Relaxed structures: GaAs0.3125Sb0.6875/Al0.8125Ga0.1875As0.4375Sb0.5625 on GaSb(001)

Each layer is strained to the substrate's lattice, and an alloy is one quasirandom cell.

A superlattice of the two layers (Al20As20Ga28Sb28), relaxed in r2SCAN:
96
Lattice="8.6394 0 0 0 8.6394 0 0 0 34.8005" pbc="T T T"
Ga 0.006 4.45 0.636
Ga 4.323 4.322 0.727
Ga 0.108 8.519 0.779
Ga 4.203 8.628 0.868
Sb 2.131 4.353 2.201
Sb 6.517 4.36 2.207
As 2.123 8.594 2.265
Sb 6.507 8.604 2.261
Ga 2.051 2.075 3.607
Ga 6.617 2.182 3.703
Ga 2.147 6.551 3.722
Ga 6.485 6.462 3.816
As 0.044 2.162 5.102
Sb 4.302 2.164 5.053
As 0.029 6.479 5.114
As 4.287 6.474 5.104
Ga 0.011 8.637 6.424
Ga 0.102 4.328 6.482
Ga 4.214 4.407 6.527
Ga 4.314 8.549 6.469
As 2.151 4.34 7.945
Sb 6.484 4.336 7.965
Sb 2.154 8.634 7.965
Sb 6.489 8.628 7.958
Ga 2.161 2.273 9.379
Ga 2.146 6.381 9.396
Ga 6.472 2.151 9.483
Ga 6.492 6.493 9.507
Sb 0.031 2.171 10.972
Sb 4.282 2.172 10.98
Sb 0.036 6.473 10.978
Sb 4.284 6.473 10.983
Ga 4.198 0.004 12.539
Ga 0.001 4.331 12.493
Ga 4.317 4.319 12.519
Ga 0.115 8.631 12.516
Sb 2.144 4.324 14.022
Sb 6.495 4.329 14.028
As 2.139 8.631 13.98
Sb 6.492 8.636 13.964
Ga 2.077 2.041 15.413
Ga 6.578 2.142 15.507
Ga 6.481 6.505 15.547
Ga 2.145 6.592 15.456
As 4.281 6.529 16.846
As 0.037 2.121 16.876
Sb 4.297 2.131 16.902
As 0.026 6.519 16.856
Al 0.103 4.336 18.13
Al 4.191 4.465 18.229
Al 0.011 8.622 18.234
Al 4.31 8.514 18.335
As 2.117 4.366 19.602
Sb 6.496 4.356 19.605
As 2.129 8.602 19.604
As 6.509 8.587 19.594
Al 2.158 2.157 20.869
Al 6.472 2.025 20.97
Al 2.05 6.493 20.989
Ga 6.585 6.584 21.093
Sb 0.03 2.132 22.449
Sb 4.282 2.12 22.491
As 0.04 6.525 22.475
Sb 4.292 6.514 22.493
Al 0.008 4.434 23.835
Al 4.325 4.323 23.997
Al 0.11 8.545 23.951
Al 4.186 8.63 24.107
Sb 2.104 4.331 25.464
Sb 6.549 4.336 25.47
As 2.088 8.617 25.47
Sb 6.527 8.624 25.461
Al 2.031 2.038 26.9
Ga 2.062 6.575 26.921
Al 6.623 2.152 27.01
Ga 6.594 6.487 27.014
As 0.044 2.125 28.411
Sb 4.293 2.126 28.381
As 0.04 6.506 28.405
Sb 4.296 6.506 28.384
Al 0.106 4.322 29.698
Al 0.017 8.63 29.784
Al 4.184 4.328 29.874
Al 4.316 8.623 29.962
As 2.091 4.335 31.215
Sb 6.518 4.332 31.21
As 2.111 8.624 31.196
As 6.536 8.613 31.184
Al 2.121 2.147 32.497
Al 6.509 2.019 32.595
Al 2.048 6.497 32.565
Ga 6.598 6.59 32.667
As 0.04 6.528 34.049
Sb 0.029 2.122 34.115
Sb 4.285 2.112 34.064
Sb 4.3 6.519 34.056
